Relaxed structures: C2/m NbAs2(20-1) on Pbam Ti9Se2(010)

2 cells of NbAs2(20-1) on 2 of Ti9Se2(010), with [010] along [001]; the film is strained by +1.9% and −0.9% in the plane and +0.1% along its normal. The learned potential PET-MAD placed the film on the substrate, for up to three pairs of terminations. DFT then relaxed up to 6 Å on each side of the interface, with the rest of the substrate held and the rest of the film rigid, and the same atoms of each slab alone.

The interface (24 As, 12 Nb, 8 Se and 36 Ti atoms), relaxed in r2SCAN+rVV10:
80
Lattice="3.4688 0 0 0 13.5923 0 0 0 40.96" pbc="T T F"
Se 1.731 6.756 6.747
Se 1.731 13.552 6.747
Ti 3.464 1.939 6.942
Ti 3.464 8.735 6.942
Ti 1.735 4.101 7.625
Ti 1.735 10.898 7.625
Ti 3.468 6.102 8.56
Ti 3.468 12.898 8.56
Ti 1.734 1.541 8.969
Ti 1.734 8.337 8.969
Ti 0.002 3.45 9.63
Ti 0.002 10.246 9.63
Ti 1.734 5.303 10.597
Ti 1.734 12.099 10.597
Ti 0 0.72 10.965
Ti 0 7.516 10.965
Ti 1.734 2.741 11.863
Ti 1.734 9.537 11.863
Se 1.734 0.122 12.744
Se 1.734 6.918 12.744
Ti 0 4.892 12.937
Ti 0 11.688 12.937
Ti 0 1.494 14.188
Ti 0 8.29 14.188
Se 1.734 3.52 14.381
Se 1.734 10.316 14.381
Ti 1.734 6.139 15.263
Ti 1.734 12.936 15.263
Ti 3.457 4.162 16.177
Ti 0.013 10.958 16.177
Ti 1.736 1.833 16.492
Ti 1.734 8.629 16.492
Ti 0.045 0.171 17.681
Ti 3.425 6.968 17.681
Ti 1.687 5.052 18.15
Ti 1.783 11.848 18.15
Ti 3.405 2.718 18.442
Ti 0.065 9.514 18.442
Ti 1.869 0.712 19.913
Ti 1.601 7.509 19.912
Se 1.626 3.341 20.148
Se 1.844 10.137 20.148
Ti 3.315 5.282 20.582
Ti 0.155 12.078 20.582
As 0.48 0.78 22.102
As 2.988 7.576 22.102
As 2.853 3.992 22.675
As 0.617 10.788 22.675
Nb 1.129 5.878 23.263
Nb 2.341 12.674 23.263
Nb 2.566 1.87 24.222
Nb 0.903 8.666 24.222
As 0.904 3.789 24.89
As 2.565 10.585 24.89
As 2.723 6.771 25.123
As 0.746 13.567 25.123
As 2.592 1.609 26.986
As 0.877 8.406 26.987
As 0.871 4.516 27.222
As 2.605 11.312 27.222
Nb 2.601 6.456 27.821
Nb 0.866 13.252 27.821
Nb 0.868 2.468 28.928
Nb 2.603 9.264 28.928
As 2.6 4.409 29.529
As 0.866 11.205 29.529
As 2.601 0.512 29.744
As 0.867 7.309 29.744
As 0.865 2.239 31.641
As 2.6 9.035 31.641
As 2.601 5.097 31.863
As 0.867 11.893 31.863
Nb 2.6 0.243 32.445
Nb 0.866 7.039 32.445
Nb 2.597 3.074 33.546
Nb 0.863 9.871 33.546
As 0.865 4.956 34.147
As 2.6 11.752 34.147
As 0.865 1.188 34.308
As 2.599 7.984 34.308

The strained slab of C2/m NbAs2(20-1) alone (24 As and 12 Nb atoms), relaxed in r2SCAN+rVV10:
36
Lattice="3.4688 0 0 0 13.5923 0 0 0 25.6" pbc="T T F"
As 0.868 1.029 6.816
As 2.602 7.825 6.816
As 2.602 4.006 6.986
As 0.868 10.803 6.986
Nb 0.867 5.909 7.625
Nb 2.602 12.705 7.625
Nb 2.602 1.887 8.724
Nb 0.868 8.683 8.724
As 0.868 3.845 9.245
As 2.602 10.641 9.246
As 2.602 6.735 9.514
As 0.867 13.531 9.514
As 2.602 1.628 11.432
As 0.867 8.424 11.432
As 0.871 4.522 11.642
As 2.605 11.318 11.642
Nb 2.601 6.462 12.241
Nb 0.866 13.258 12.241
Nb 0.868 2.474 13.348
Nb 2.603 9.27 13.348
As 2.6 4.414 13.949
As 0.866 11.211 13.949
As 2.602 0.518 14.164
As 0.867 7.314 14.164
As 0.866 2.244 16.061
As 2.6 9.04 16.061
As 2.601 5.103 16.283
As 0.867 11.899 16.283
Nb 2.6 0.248 16.865
Nb 0.866 7.044 16.865
Nb 2.597 3.08 17.966
Nb 0.863 9.876 17.966
As 0.865 4.962 18.567
As 2.6 11.758 18.567
As 0.865 1.194 18.728
As 2.599 7.99 18.728
